Relaxed structures: P63/mmc AuSn(10-11) on Fm-3m TbAs(100)

3 cells of AuSn(10-11) on 5 of TbAs(100), with [01-1-1] along [01-3]; the film is strained by +0.1% and −3.2% in the plane and +2.4% along its normal. The learned potential PET-MAD placed the film on the substrate, for up to three pairs of terminations. DFT then relaxed up to 6 Å on each side of the interface, with the rest of the substrate held and the rest of the film rigid, and the same atoms of each slab alone.

The interface (20 As, 24 Au, 24 Sn and 20 Tb atoms), relaxed in r2SCAN+rVV10:
88
Lattice="4.1182 8.2364 0 -8.2364 4.1182 0 0 0 35.84" pbc="T T F"
As -0.001 0.005 6.883
As -4.119 4.123 6.883
As -0.001 4.123 6.883
As -4.119 8.241 6.883
As -0.001 8.241 6.883
Tb -2.062 2.065 7.023
Tb -6.18 6.183 7.023
Tb -2.062 6.183 7.023
Tb 2.056 6.183 7.023
Tb -2.062 10.301 7.023
Tb 0 0.003 9.816
As -2.062 2.062 9.845
Tb -4.119 4.122 9.816
Tb 0 4.122 9.816
As -6.18 6.181 9.845
As -2.062 6.181 9.845
As 2.056 6.181 9.845
Tb -4.119 8.24 9.816
Tb 0 8.24 9.816
As -2.062 10.299 9.845
As 0.003 0.008 12.721
Tb -2.062 2.071 12.72
As 0.009 4.12 12.71
Tb -6.169 6.181 12.74
Tb -2.056 6.184 12.667
As -4.117 8.246 12.734
Tb -2.064 10.301 12.738
As -4.128 4.111 12.768
Tb 2.064 6.184 12.751
As -0.001 8.251 12.765
As -2.057 6.149 15.414
Tb -0.014 0.051 15.572
As -2.104 2.07 15.579
Tb 0.04 4.134 15.576
Tb -4.127 8.202 15.622
Tb -4.112 4.166 15.716
As -6.145 6.176 15.661
As 2.067 6.179 15.696
Tb 0.012 8.172 15.69
As -2.036 10.279 15.687
Au -0.825 2.266 17.768
Au -3.513 10.374 17.757
Au -2.012 6.34 17.852
Sn -6.706 7.059 18.901
Sn -5.288 2.953 19.038
Sn 0.236 7.088 19.103
Au -4.345 5.553 19.156
Au 2.583 5.522 19.305
Sn 3.6 8.217 19.341
Au 1.186 9.653 19.376
Sn -1.968 4.085 19.499
Sn -3.282 8.151 19.465
Au -6.492 4.891 20.806
Au 0.389 4.868 20.862
Au -1.026 9.017 20.887
Sn -4.231 5.617 22.197
Sn 2.67 5.624 22.236
Sn -2.842 1.516 22.261
Au -3.216 8.24 22.336
Au 3.634 8.253 22.254
Au -1.825 4.169 22.37
Sn 0.574 2.655 22.658
Sn -0.789 6.789 22.669
Sn -2.191 10.922 22.677
Au -3.925 3.43 24.02
Au -5.298 7.548 24.02
Au 1.566 7.548 24.02
Sn -1.637 4.185 25.438
Sn -3.01 8.303 25.438
Sn 3.854 8.303 25.438
Au 0.761 2.7 25.628
Au -0.611 6.818 25.628
Au -1.984 10.936 25.628
Sn -5.099 5.325 25.807
Sn 1.765 5.325 25.807
Sn 0.392 9.443 25.807
Au -1.44 1.962 27.232
Au -2.813 6.08 27.232
Au -4.186 10.198 27.232
Sn 0.846 2.712 28.611
Sn -0.527 6.83 28.611
Sn -1.899 10.948 28.611
Au -5.195 5.274 28.651
Au 1.669 5.274 28.651
Au 0.296 9.393 28.651
Sn -2.726 3.819 28.997
Sn -4.098 7.938 28.997
Sn 2.765 7.938 28.997

The strained slab of P63/mmc AuSn(10-11) alone (24 Au and 24 Sn atoms), relaxed in r2SCAN+rVV10:
48
Lattice="4.1182 8.2364 0 -8.2364 4.1182 0 0 0 24" pbc="T T F"
Au -0.654 2.278 6.499
Au -2.027 6.396 6.498
Au -3.4 10.515 6.499
Sn -5.176 3.06 7.367
Sn -6.549 7.178 7.367
Sn 0.314 7.178 7.367
Au -2.94 1.517 7.866
Au -4.313 5.635 7.866
Au 2.551 5.635 7.866
Sn -1.983 4.123 7.974
Sn -3.356 8.242 7.974
Sn 3.507 8.241 7.975
Au -6.54 4.893 9.295
Au 0.324 4.894 9.295
Au -1.049 9.011 9.295
Sn -2.841 1.552 10.731
Sn -4.213 5.67 10.731
Sn 2.65 5.67 10.731
Au -1.799 4.186 10.936
Au -3.172 8.305 10.936
Au 3.692 8.305 10.937
Sn 0.622 2.705 11.081
Sn -0.751 6.823 11.082
Sn -2.123 10.941 11.081
Au -3.961 3.468 12.515
Au -5.334 7.586 12.515
Au 1.529 7.586 12.515
Sn -1.673 4.224 13.933
Sn -3.046 8.342 13.933
Sn 3.818 8.342 13.933
Au 0.725 2.738 14.124
Au -0.647 6.856 14.124
Au -2.02 10.975 14.124
Sn -5.135 5.364 14.303
Sn 1.729 5.364 14.303
Sn 0.356 9.482 14.303
Au -1.476 2 15.727
Au -2.849 6.119 15.727
Au -4.222 10.237 15.727
Sn 0.81 2.75 17.107
Au -5.231 5.313 17.146
Au 1.633 5.313 17.146
Sn -0.563 6.869 17.107
Au 0.26 9.431 17.146
Sn -1.936 10.987 17.107
Sn -2.762 3.858 17.492
Sn -4.134 7.976 17.492
Sn 2.729 7.976 17.492

The interface (20 As, 24 Au, 24 Sn and 20 Tb atoms), relaxed in r2SCAN+rVV10:
88
Lattice="4.1182 8.2364 0 -8.2364 4.1182 0 0 0 35.84" pbc="T T F"
As -0.001 0.005 6.739
As -4.119 4.123 6.739
As -0.001 4.123 6.739
As -4.119 8.241 6.739
As -0.001 8.241 6.739
Tb -2.062 2.065 6.879
Tb -6.18 6.183 6.879
Tb -2.062 6.183 6.879
Tb 2.056 6.183 6.879
Tb -2.062 10.301 6.879
Tb 0 0.003 9.672
As -2.062 2.062 9.701
Tb -4.119 4.122 9.672
Tb 0 4.122 9.672
As -6.18 6.181 9.701
As -2.062 6.181 9.701
As 2.056 6.181 9.701
Tb -4.119 8.24 9.672
Tb 0 8.24 9.672
As -2.062 10.299 9.701
Tb -2.051 2.026 12.591
As -4.113 4.11 12.555
As -0.01 4.104 12.612
Tb -6.195 6.174 12.57
Tb -2.05 6.163 12.586
Tb 2.04 6.17 12.612
As -4.126 8.232 12.558
As 0.002 8.217 12.61
Tb -2.049 10.28 12.562
As -4.119 12.339 12.592
Tb -4.134 4.083 15.374
Tb -4.105 8.227 15.381
As -2.04 10.29 15.41
As -2.057 2.041 15.509
Tb -0.017 4.1 15.538
As -6.16 6.178 15.493
As -2.096 6.181 15.499
Tb -4.083 12.307 15.486
As 2.037 6.159 15.57
Tb -0.02 8.226 15.554
Sn -1.74 0.996 18.161
Sn -2.903 5.042 18.169
Sn -6.48 6.31 18.25
Au -1.791 7.831 18.343
Sn -4.284 9.351 18.286
Sn -1.114 10.522 18.26
Sn 0.533 6.335 18.377
Au -7.518 3.821 18.517
Au -0.456 3.769 18.535
Au -4.194 6.918 19.765
Au -2.819 2.746 19.939
Au 2.674 6.868 20.065
Sn -1.912 7.677 21.247
Sn -0.496 3.515 21.365
Sn -3.252 11.806 21.367
Au 0.467 6.144 21.52
Au -0.858 10.314 21.545
Au -6.27 6.152 21.572
Sn -3.915 4.695 21.673
Sn -5.32 8.741 21.747
Sn 1.479 8.777 21.801
Au -0.294 1.341 23.123
Au -1.667 5.459 23.123
Au -3.04 9.577 23.123
Sn -6.217 6.228 24.479
Sn 0.646 6.228 24.479
Sn -0.726 10.346 24.479
Au -3.83 4.738 24.718
Au -5.202 8.857 24.718
Au 1.661 8.857 24.718
Sn -1.452 3.243 24.915
Sn -2.824 7.361 24.915
Sn -4.197 11.48 24.915
Au -6.019 4.004 26.301
Au 0.845 4.004 26.301
Au -0.528 8.122 26.301
Sn -3.671 4.776 27.603
Sn -5.044 8.894 27.603
Sn 1.82 8.894 27.603
Au -1.326 3.271 27.868
Au -2.698 7.389 27.868
Au -4.071 11.508 27.868
Sn -7.324 5.851 28.22
Sn -0.461 5.851 28.22
Sn -1.833 9.969 28.22
Au -3.635 2.499 29.142
Au -5.008 6.617 29.142
Au 1.856 6.617 29.142

The strained slab of P63/mmc AuSn(10-11) alone (24 Au and 24 Sn atoms), relaxed in r2SCAN+rVV10:
48
Lattice="4.1182 8.2364 0 -8.2364 4.1182 0 0 0 25.6" pbc="T T F"
Sn -1.516 0.901 7.257
Sn -2.888 5.022 7.258
Sn -4.262 9.141 7.256
Au -0.438 3.574 7.725
Sn -6.516 6.122 7.739
Sn 0.353 6.124 7.731
Au -1.81 7.689 7.725
Sn -1.025 10.24 7.739
Au -3.184 11.808 7.724
Au -2.829 2.739 8.999
Au -4.203 6.86 8.999
Au 2.662 6.859 9.005
Sn -0.563 3.483 10.514
Sn -1.937 7.603 10.514
Sn -3.307 11.721 10.515
Au 0.478 6.128 10.649
Au -6.382 6.129 10.654
Au -0.891 10.248 10.654
Sn -3.946 4.655 10.805
Sn -5.321 8.773 10.807
Sn 1.543 8.773 10.807
Au -0.298 1.274 12.283
Au -1.671 5.393 12.283
Au -3.043 9.511 12.283
Sn -6.22 6.161 13.639
Sn 0.643 6.161 13.639
Sn -0.73 10.279 13.639
Au -3.833 4.672 13.878
Au -5.206 8.79 13.878
Au 1.658 8.79 13.878
Sn -1.455 3.177 14.075
Sn -2.828 7.295 14.075
Sn -4.2 11.413 14.075
Au -6.022 3.938 15.461
Au 0.841 3.938 15.461
Au -0.531 8.056 15.461
Sn -3.675 4.709 16.763
Sn -5.047 8.828 16.763
Sn 1.816 8.828 16.763
Au -1.329 3.205 17.028
Au -2.702 7.323 17.028
Au -4.075 11.441 17.028
Sn -7.328 5.785 17.38
Sn -0.464 5.785 17.38
Sn -1.837 9.903 17.38
Au -3.638 2.432 18.302
Au -5.011 6.551 18.302
Au 1.853 6.551 18.302
